Relaxed structures: P63mc InN(10-10) on R-3m LaSb5O12(10-11)

4 cells of InN(10-10) on 2 of LaSb5O12(10-11), with [1-21-3] along [01-1-1]; the film is strained by +2.9% and +2.4% in the plane and −2.2% along its normal. The learned potential PET-MAD placed the film on the substrate, for up to three pairs of terminations. DFT then relaxed up to 6 Å on each side of the interface, with the rest of the substrate held and the rest of the film rigid, and the same atoms of each slab alone.

The interface (64 In, 8 La, 64 N, 96 O and 40 Sb atoms), relaxed in r2SCAN+rVV10:
272
Lattice="3.0515 6.1866 0 -10.7449 6.1866 0 0 0 61.44" pbc="T T F"
O -6.254 8.599 6.877
O -1.379 7.828 7.078
Sb -3.046 6.872 7.29
Sb -3.035 2.374 8.291
Sb -6.695 8.94 8.607
O -2.518 5.581 8.717
O -3.909 7.928 8.733
O -0.196 1.456 8.876
O -6.224 10.933 8.869
O -8.441 9.483 9.244
O -4.41 3.24 9.437
O 0.075 6.935 9.39
O -6.793 7.066 9.397
O -0.033 4.337 9.522
O -6.663 4.441 9.608
Sb 0.634 2.589 10.17
Sb -8.074 5.66 10.248
Sb -1.201 5.703 10.265
La 2.271 5.796 10.279
Sb -3.052 8.855 10.278
La -4.621 5.775 10.433
O -9.282 7.056 10.845
O -2.442 7.106 10.962
O -4.794 8.334 11.111
O -2.466 4.495 11.176
O -0.917 2.006 11.32
O -6.276 10.752 11.394
O 1.427 3.594 11.741
O -5.371 3.603 11.847
O -6.829 5.94 11.804
O 0.019 5.94 11.811
Sb -2.308 2.884 12.371
Sb -6.154 9.082 12.388
O -4.504 5.778 12.957
O 2.394 5.778 12.957
Sb -6.168 4.743 13.237
Sb 0.731 4.743 13.237
O -0.933 3.709 13.517
O -4.78 9.896 13.517
Sb -10.039 6.626 14.119
Sb -3.141 6.626 14.119
O -5.478 3.558 14.658
O 1.42 3.558 14.658
O -6.926 5.886 14.658
O -0.027 5.886 14.658
O -0.657 1.285 15.282
O -2.985 5.029 15.282
O -4.504 7.472 15.282
O -6.832 11.215 15.282
O -3.01 2.417 15.489
O -6.857 8.604 15.489
Sb -4.244 3.795 16.181
La -0.795 3.795 16.181
Sb -6.168 6.888 16.181
Sb 0.731 6.888 16.181
Sb -8.091 9.981 16.181
La -4.642 9.981 16.181
O -5.478 5.172 16.873
O 1.42 5.172 16.873
O -7.831 6.304 17.08
O -0.933 6.304 17.08
O -9.351 8.747 17.08
O -2.452 8.747 17.08
O -1.563 1.703 17.704
O -3.01 4.031 17.704
O -5.41 7.89 17.704
O -6.857 10.218 17.704
Sb -9.195 7.151 18.243
Sb -2.296 7.151 18.243
O -0.657 3.88 18.845
O -4.504 10.067 18.845
Sb -2.321 2.846 19.125
Sb -6.168 9.033 19.125
O -7.831 7.998 19.405
O -0.933 7.998 19.405
Sb -6.192 4.728 20.008
Sb 0.706 4.728 20.008
O -1.631 1.661 20.546
O -3.079 3.989 20.546
O -5.478 7.847 20.546
O -6.926 10.175 20.546
O 0.862 3.131 21.171
O -7.555 5.574 21.171
O -0.657 5.574 21.171
O -2.985 9.318 21.171
O -9.909 6.707 21.377
O -3.01 6.707 21.377
Sb -0.398 1.897 22.07
Sb -2.321 4.991 22.07
La -7.693 8.084 22.07
Sb -4.244 8.084 22.07
La -0.795 8.084 22.07
Sb -6.168 11.177 22.07
O -1.631 3.275 22.762
O -5.478 9.461 22.762
O -3.985 4.407 22.968
O -5.504 6.85 22.968
O 1.395 6.85 22.968
O -7.831 10.594 22.968
O 0.836 2.134 23.593
O -8.461 5.992 23.593
O -1.563 5.992 23.593
O -3.01 8.321 23.593
Sb -5.348 5.253 24.131
Sb 1.55 5.253 24.131
O -7.555 8.17 24.734
O -0.657 8.17 24.734
Sb -9.219 7.135 25.014
Sb -2.321 7.135 25.014
O -3.988 6.093 25.306
O 2.905 6.123 25.281
Sb -6.174 9.009 25.829
Sb -2.379 2.85 25.892
O -8.441 5.939 26.369
O -3.097 8.297 26.422
O 0.834 2.082 26.465
O -1.646 6.008 26.504
O -7.567 9.893 26.847
O 0.821 7.421 26.954
O -3.742 3.663 27.129
O -6.027 7.477 27.153
O -6.06 4.827 27.307
O 0.788 4.773 27.325
Sb -7.317 6.195 27.946
La -3.835 6.164 27.858
La 2.934 6.189 27.968
Sb -9.121 9.298 27.986
Sb -2.387 9.263 27.993
Sb -0.362 6.222 28.08
O -8.472 7.551 28.689
O -1.716 7.577 28.712
O -8.63 4.986 28.805
O -0.04 2.458 28.883
O -1.696 5.003 28.948
O -4.076 8.715 28.876
O -8.047 10.226 29.319
O 0.985 6.55 29.384
O -4.698 4.137 29.56
O -6.069 6.38 29.598
Sb -1.673 3.143 29.725
Sb -5.845 9.454 29.664
Sb -5.723 5.026 30.977
O -4.423 10.346 31.137
O -0.541 3.736 31.238
N -4.679 3.805 32.394
In 0.693 2.53 32.628
N -6.223 6.33 32.629
In -1.043 5.307 32.654
N 0.614 6.538 32.818
N -8.175 9.624 32.791
In -8.183 5.274 32.895
In -3.144 8.567 32.879
In 2.231 5.387 33.535
N -9.717 6.622 33.496
N -2.752 6.552 33.513
In -6.679 8.383 33.534
In -2.608 2.216 33.645
N -0.917 3.466 33.838
In -4.608 5.439 33.815
N -4.817 9.517 33.802
In -9.105 6.943 35.634
N -3.371 1.947 35.679
N 1.67 5.025 35.699
In -2.118 6.925 35.659
N -7.201 8.021 35.655
In -0.183 3.877 35.767
N -5.283 4.97 35.775
In -4.111 9.992 35.786
N 0.104 1.901 36.649
N -1.824 5.026 36.646
In 1.292 6.932 36.637
N -3.729 8.04 36.637
In -7.543 9.989 36.609
N -5.693 11.195 36.627
In -3.655 3.837 36.679
In -5.63 6.935 36.665
In 0.727 2.289 38.68
N -4.304 3.448 38.695
In -8.094 5.383 38.68
In -1.196 5.383 38.68
N -6.227 6.542 38.695
N 0.671 6.541 38.695
In -3.119 8.476 38.68
N -8.151 9.635 38.695
In -2.721 2.289 39.65
N -0.855 3.449 39.634
In -4.645 5.382 39.65
In 2.253 5.382 39.65
N -9.677 6.542 39.634
N -2.778 6.542 39.634
In -6.568 8.476 39.65
N -4.702 9.635 39.634
In -0.234 3.836 41.676
N -5.266 4.995 41.692
N 1.633 4.995 41.692
In -9.056 6.93 41.676
In -2.158 6.929 41.676
N -7.189 8.088 41.692
N -0.291 8.088 41.692
In -4.081 10.023 41.676
N 0.107 1.902 42.631
In -3.683 3.836 42.647
N -1.817 4.995 42.631
In -5.606 6.929 42.647
In 1.292 6.929 42.647
N -3.74 8.089 42.631
In -7.53 10.022 42.647
N -5.663 11.182 42.631
In 0.727 2.289 44.674
N -4.304 3.448 44.689
In -8.094 5.383 44.674
In -1.196 5.383 44.674
N -6.227 6.542 44.689
N 0.671 6.541 44.689
In -3.119 8.476 44.674
N -8.151 9.635 44.689
In -2.721 2.289 45.644
N -0.855 3.449 45.628
In -4.645 5.382 45.644
In 2.253 5.382 45.644
N -9.677 6.542 45.628
N -2.778 6.542 45.628
In -6.568 8.476 45.644
N -4.702 9.635 45.628
In -0.234 3.836 47.67
N -5.266 4.995 47.686
N 1.633 4.995 47.686
In -9.056 6.93 47.67
In -2.158 6.929 47.67
N -7.189 8.088 47.686
N -0.291 8.088 47.686
In -4.081 10.023 47.67
N 0.107 1.902 48.625
In -3.683 3.836 48.641
N -1.817 4.995 48.625
In -5.606 6.929 48.641
In 1.292 6.929 48.641
N -3.74 8.089 48.625
In -7.53 10.022 48.641
N -5.663 11.182 48.625
In 0.71 2.281 50.679
N -4.315 3.444 50.689
In -8.112 5.374 50.679
In -1.214 5.374 50.679
N -6.238 6.538 50.689
N 0.66 6.538 50.689
In -3.137 8.467 50.679
N -8.162 9.631 50.689
In -2.711 2.298 51.573
N -0.857 3.451 51.614
In -4.634 5.391 51.573
In 2.264 5.391 51.573
N -9.679 6.544 51.614
N -2.781 6.544 51.614
In -6.558 8.485 51.573
N -4.704 9.638 51.614
In -0.263 3.822 53.736
N -5.299 4.98 53.685
N 1.599 4.98 53.685
In -9.084 6.915 53.736
In -2.186 6.915 53.736
N -7.223 8.073 53.685
N -0.324 8.073 53.685
In -4.109 10.008 53.736
In -3.559 3.918 54.319
In -5.482 7.011 54.319
In 1.416 7.011 54.319
In -7.406 10.105 54.319
N 0.089 1.895 54.542
N -1.835 4.989 54.542
N -3.758 8.082 54.542
N -5.681 11.175 54.542

The strained slab of P63mc InN(10-10) alone (64 In and 64 N atoms), relaxed in r2SCAN+rVV10:
128
Lattice="3.0515 6.1866 0 -10.7449 6.1866 0 0 0 35.84" pbc="T T F"
N -4.24 3.408 7.046
N -6.163 6.501 7.046
N 0.735 6.501 7.046
N -8.086 9.595 7.046
In 0.929 2.336 7.25
In -7.893 5.43 7.25
In -0.994 5.43 7.25
In -2.918 8.523 7.25
In -2.67 2.24 7.845
In -4.593 5.333 7.845
In 2.304 5.333 7.845
In -6.517 8.426 7.845
N -0.812 3.397 7.897
N -9.634 6.49 7.897
N -2.735 6.49 7.897
N -4.659 9.583 7.897
In -0.152 3.807 9.999
N -5.199 4.958 9.968
N 1.7 4.957 9.969
In -8.974 6.9 9.999
In -2.076 6.9 9.999
N -7.122 8.05 9.969
N -0.224 8.051 9.968
In -3.999 9.993 9.999
N 0.161 1.857 10.892
In -3.633 3.786 10.897
N -1.762 4.95 10.892
In -5.556 6.88 10.897
In 1.342 6.88 10.897
N -3.685 8.043 10.892
In -7.479 9.973 10.897
N -5.609 11.137 10.892
In 0.793 2.25 12.94
In -8.028 5.343 12.94
In -1.13 5.343 12.94
In -3.054 8.437 12.94
N -4.238 3.409 12.955
N -6.161 6.502 12.955
N 0.737 6.502 12.955
N -8.085 9.595 12.955
In -2.655 2.249 13.91
N -0.789 3.409 13.894
In -4.579 5.343 13.91
In 2.319 5.343 13.91
N -9.61 6.502 13.894
N -2.712 6.502 13.894
In -6.502 8.436 13.91
N -4.636 9.596 13.894
In -0.168 3.797 15.937
In -8.99 6.89 15.937
In -2.092 6.89 15.937
In -4.015 9.983 15.937
N -5.2 4.955 15.952
N 1.699 4.955 15.952
N -7.123 8.049 15.952
N -0.225 8.048 15.952
N 0.173 1.862 16.891
In -3.617 3.796 16.907
N -1.751 4.956 16.891
In -5.54 6.889 16.907
In 1.358 6.889 16.907
N -3.674 8.049 16.891
In -7.464 9.983 16.907
N -5.597 11.142 16.891
In 0.793 2.25 18.933
N -4.238 3.409 18.949
In -8.028 5.343 18.933
In -1.13 5.343 18.933
N -6.161 6.502 18.949
N 0.737 6.502 18.949
In -3.054 8.437 18.933
N -8.085 9.595 18.949
In -2.655 2.249 19.904
N -0.789 3.409 19.888
In -4.579 5.343 19.904
In 2.319 5.343 19.904
N -9.61 6.502 19.888
N -2.712 6.502 19.888
In -6.502 8.436 19.904
N -4.636 9.596 19.888
In -0.168 3.797 21.93
N -5.2 4.955 21.945
N 1.699 4.955 21.945
In -8.99 6.89 21.93
In -2.092 6.89 21.93
N -7.123 8.049 21.945
N -0.225 8.048 21.945
In -4.015 9.983 21.93
N 0.173 1.862 22.885
In -3.617 3.796 22.901
N -1.751 4.956 22.885
In -5.54 6.889 22.901
In 1.358 6.889 22.901
N -3.674 8.049 22.885
In -7.464 9.983 22.901
N -5.597 11.142 22.885
In 0.775 2.241 24.939
N -4.249 3.405 24.949
In -8.046 5.334 24.939
In -1.148 5.334 24.939
N -6.172 6.498 24.949
N 0.726 6.498 24.949
In -3.071 8.428 24.939
N -8.096 9.591 24.949
In -2.645 2.259 25.833
In -4.568 5.352 25.833
In 2.33 5.352 25.833
In -6.491 8.445 25.833
N -0.791 3.411 25.874
N -9.613 6.505 25.874
N -2.715 6.505 25.874
N -4.638 9.598 25.874
N -5.233 4.94 27.945
N 1.665 4.94 27.945
N -7.157 8.033 27.945
N -0.258 8.033 27.945
In -0.197 3.782 27.996
In -9.018 6.876 27.996
In -2.12 6.876 27.996
In -4.043 9.969 27.996
In -3.493 3.879 28.579
In -5.416 6.972 28.579
In 1.482 6.972 28.579
In -7.34 10.065 28.579
N 0.155 1.856 28.802
N -1.769 4.949 28.802
N -3.692 8.043 28.802
N -5.615 11.136 28.802
